Relaxed surfaces of Sc5Zr2S8 (I4/mmm)

Miller indices refer to the conventional cell with roughly a = 7.3 Å, c = 10.3 Å. A slab's termination, or an adsorbate's site, needn't be the most stable one. Unless it was free, the lattice is the bulk crystal's, which may come from another functional.

A (001) slab (16 S, 10 Sc and 4 Zr atoms), relaxed in r2SCAN+rVV10 with the first 15 atoms held:
30
Lattice="7.3119 0 0 0 7.3119 0 0 0 22.7861" pbc="T T F"
Sc 0 0 10.097
Zr 3.656 0 10.097
S 1.848 1.848 10.097
S 5.464 1.848 10.097
Zr 0 3.656 10.097
S 1.848 5.464 10.097
S 5.464 5.464 10.097
S 0 0 12.693
S 3.656 0 12.691
Sc 1.828 1.828 12.691
Sc 5.484 1.828 12.691
S 0 3.656 12.691
S 3.656 3.656 12.689
Sc 1.828 5.484 12.691
Sc 5.484 5.484 12.691
S 3.656 3.656 7.145
S 3.656 0 7.344
S 0 3.656 7.344
S 0 0 7.369
Sc 1.837 1.837 7.657
Sc 5.475 1.837 7.657
Sc 1.837 5.475 7.657
Sc 5.475 5.475 7.657
Zr 3.656 0 15.127
Zr 0 3.656 15.127
Sc 3.656 3.656 15.176
S 1.844 1.844 15.376
S 5.467 1.844 15.376
S 1.844 5.467 15.376
S 5.467 5.467 15.376

A (110) slab (16 S, 10 Sc and 4 Zr atoms), relaxed in r2SCAN+rVV10 with the first 15 atoms held:
30
Lattice="7.3254 0 0 -0.0269 7.3254 0 0 0 22.784" pbc="T T F"
Sc 0 0 10.114
Sc 3.663 0 10.114
S 5.486 1.833 10.114
S 1.845 1.852 10.114
Sc -0.013 3.663 10.114
S 1.813 5.493 10.114
S 5.454 5.474 10.114
S 0 0 12.727
S 3.663 0 12.699
Zr 1.825 1.831 12.699
Sc 5.487 1.831 12.699
S -0.013 3.663 12.699
S 3.649 3.663 12.67
Sc 1.811 5.494 12.699
Zr 5.474 5.494 12.699
S 3.649 3.663 7.139
S 0 0 7.344
S 3.663 0 7.35
S -0.013 3.663 7.35
Zr 1.784 1.79 7.704
Sc 5.507 1.811 7.674
Sc 1.791 5.514 7.674
Zr 5.515 5.535 7.704
Sc 3.663 0 15.139
Sc -0.013 3.663 15.139
Sc 3.649 3.663 15.148
S 5.45 1.868 15.342
S 1.848 5.457 15.342
S 1.853 1.86 15.378
S 5.446 5.466 15.378
